Relaxed structures: P63/mmc WS2(0001) on R-3m Bi2Te2S(0001)

7 cells of WS2(0001) on 4 of Bi2Te2S(0001), with [1-540] along [1-210]; the film is strained by +1.7% and +1.7% in the plane and −0.3% along its normal. The learned potential PET-MAD placed the film on the substrate, for up to three pairs of terminations. DFT then relaxed up to 6 Å on each side of the interface, with the rest of the substrate held and the rest of the film rigid, and the same atoms of each slab alone.

The interface (24 Bi, 68 S, 24 Te and 28 W atoms), relaxed in r2SCAN+rVV10:
144
Lattice="8.5184 0 0 -4.2592 7.3771 0 0 0 67.2" pbc="T T F"
Te 0.006 0.003 7.411
Te 4.265 0.003 7.411
Te -2.124 3.692 7.411
Te 2.136 3.692 7.411
Bi 2.135 1.235 9.183
Bi 6.394 1.235 9.183
Bi 0.005 4.924 9.183
Bi 4.264 4.924 9.183
S 0.005 2.462 10.926
S 4.264 2.462 10.926
S -2.125 6.15 10.926
S 2.134 6.15 10.926
Bi 0 0 12.65
Bi 4.259 0 12.65
Bi -2.13 3.689 12.65
Bi 2.13 3.689 12.65
Te 2.13 1.23 14.427
Te 6.389 1.23 14.427
Te 0 4.918 14.427
Te 4.259 4.918 14.427
Te 0 2.459 17.606
Te 4.259 2.459 17.606
Te -2.13 6.148 17.606
Te 2.13 6.148 17.606
Bi 0 0 19.383
Bi 4.259 0 19.383
Bi -2.13 3.689 19.383
Bi 2.13 3.689 19.383
S 2.13 1.23 21.113
S 6.389 1.23 21.113
S 0 4.918 21.113
S 4.259 4.918 21.113
Bi 0 2.459 22.844
Bi 4.259 2.459 22.844
Bi -2.13 6.148 22.844
Bi 2.13 6.148 22.844
Te 0 0 24.621
Te 4.259 0 24.621
Te -2.13 3.689 24.621
Te 2.13 3.689 24.621
Te 2.13 1.23 27.8
Te 6.389 1.23 27.8
Te 0 4.918 27.8
Te 4.259 4.918 27.8
Bi 0 2.459 29.577
Bi 4.259 2.459 29.577
Bi -2.13 6.148 29.577
Bi 2.13 6.148 29.577
S 0.002 0.009 31.302
S 4.25 0.004 31.311
S 2.109 3.688 31.303
S 6.392 3.678 31.304
Bi 2.125 1.232 33.035
Bi 6.389 1.222 33.038
Bi -0.006 4.912 33.033
Bi 4.253 4.913 33.004
Te -0.013 2.463 34.811
Te 4.265 2.475 34.795
Te -2.166 6.148 34.783
Te 2.134 6.125 34.797
S 0.367 0.797 38.221
S 3.397 1.85 38.236
S 6.445 2.912 38.217
S 0.974 3.971 38.221
S 4.017 5.018 38.216
S -1.452 6.074 38.244
S 1.574 7.135 38.233
W 2.186 0.45 39.782
W 5.228 1.51 39.776
W -0.246 2.56 39.765
W 2.796 3.614 39.769
W -2.678 4.667 39.771
W 0.366 5.723 39.781
W 3.404 6.776 39.769
S 0.357 0.804 41.317
S 3.403 1.86 41.323
S 6.452 2.913 41.315
S 0.973 3.96 41.317
S 4.014 5.019 41.314
S -1.462 6.069 41.327
S 1.584 7.131 41.322
S 2.187 0.454 44.427
S 5.23 1.508 44.427
S -0.246 2.562 44.427
S 2.796 3.616 44.427
S -2.68 4.67 44.427
S 0.362 5.723 44.427
S 3.404 6.777 44.427
W 0.362 0.806 45.974
W 3.404 1.86 45.974
W 6.447 2.914 45.974
W 0.971 3.968 45.974
W 4.013 5.022 45.974
W -1.463 6.076 45.974
W 1.579 7.13 45.974
S 2.187 0.455 47.521
S 5.229 1.509 47.521
S -0.247 2.563 47.521
S 2.796 3.616 47.521
S -2.68 4.67 47.521
S 0.362 5.724 47.521
S 3.404 6.778 47.521
S 0.373 0.794 50.621
S 3.415 1.848 50.621
S 6.457 2.901 50.621
S 0.981 3.955 50.621
S 4.023 5.009 50.621
S -1.453 6.063 50.621
S 1.59 7.117 50.621
W 2.199 0.443 52.169
W 5.241 1.496 52.169
W -0.235 2.55 52.169
W 2.807 3.604 52.169
W -2.669 4.658 52.169
W 0.373 5.712 52.169
W 3.416 6.766 52.169
S 0.373 0.793 53.717
S 3.415 1.847 53.717
S 6.458 2.901 53.717
S 0.982 3.955 53.717
S 4.024 5.009 53.717
S -1.452 6.063 53.717
S 1.59 7.117 53.717
S 2.201 0.442 56.77
S 5.243 1.496 56.77
S -0.233 2.55 56.77
S 2.809 3.604 56.77
S -2.667 4.658 56.77
S 0.375 5.712 56.77
S 3.418 6.766 56.77
W 0.374 0.792 58.318
W 3.416 1.846 58.318
W 6.459 2.9 58.318
W 0.983 3.954 58.318
W 4.025 5.008 58.318
W -1.451 6.062 58.318
W 1.591 7.116 58.318
S 2.201 0.441 59.865
S 5.244 1.495 59.865
S -0.233 2.549 59.865
S 2.81 3.603 59.865
S -2.666 4.657 59.865
S 0.376 5.71 59.865
S 3.418 6.764 59.865

The strained slab of P63/mmc WS2(0001) alone (56 S and 28 W atoms), relaxed in r2SCAN+rVV10:
84
Lattice="8.5184 0 0 -4.2592 7.3771 0 0 0 35.84" pbc="T T F"
S 0.36 0.807 7.128
S 3.402 1.861 7.129
S 6.445 2.914 7.128
S 0.969 3.968 7.129
S 4.01 5.022 7.128
S -1.466 6.077 7.128
S 1.576 7.13 7.129
W 2.185 0.455 8.677
W 5.227 1.509 8.677
W -0.249 2.563 8.677
W 2.793 3.617 8.677
W -2.683 4.671 8.677
W 0.359 5.725 8.677
W 3.402 6.779 8.677
S 0.359 0.807 10.225
S 3.401 1.861 10.225
S 6.443 2.915 10.224
S 0.967 3.969 10.225
S 4.009 5.023 10.225
S -1.466 6.077 10.224
S 1.576 7.13 10.225
S 2.185 0.451 13.273
S 5.227 1.505 13.273
S -0.249 2.559 13.273
S 2.794 3.613 13.273
S -2.682 4.667 13.273
S 0.36 5.721 13.273
S 3.402 6.774 13.273
W 0.36 0.803 14.82
W 3.402 1.857 14.82
W 6.444 2.911 14.82
W 0.968 3.965 14.82
W 4.01 5.019 14.82
W -1.466 6.073 14.82
W 1.577 7.127 14.82
S 2.185 0.452 16.367
S 5.227 1.506 16.367
S -0.249 2.56 16.367
S 2.793 3.614 16.367
S -2.683 4.668 16.367
S 0.36 5.721 16.367
S 3.402 6.775 16.367
S 0.37 0.791 19.467
S 3.413 1.845 19.467
S 6.455 2.898 19.467
S 0.979 3.952 19.467
S 4.021 5.006 19.467
S -1.455 6.06 19.467
S 1.587 7.114 19.467
W 2.196 0.44 21.015
W 5.239 1.494 21.015
W -0.237 2.548 21.015
W 2.805 3.601 21.015
W -2.671 4.655 21.015
W 0.371 5.709 21.015
W 3.413 6.763 21.015
S 0.371 0.791 22.564
S 3.413 1.844 22.564
S 6.455 2.898 22.564
S 0.979 3.952 22.564
S 4.021 5.006 22.564
S -1.455 6.06 22.564
S 1.588 7.114 22.564
S 2.199 0.44 25.616
S 5.241 1.494 25.616
S -0.235 2.547 25.616
S 2.807 3.601 25.616
S -2.669 4.655 25.616
S 0.373 5.709 25.616
S 3.415 6.763 25.616
W 0.372 0.79 27.164
W 3.414 1.843 27.164
W 6.457 2.897 27.164
W 0.98 3.951 27.164
W 4.023 5.005 27.164
W -1.453 6.059 27.164
W 1.589 7.113 27.164
S 2.199 0.438 28.712
S 5.241 1.492 28.712
S -0.235 2.546 28.712
S 2.808 3.6 28.712
S -2.669 4.654 28.712
S 0.374 5.708 28.712
S 3.416 6.761 28.712
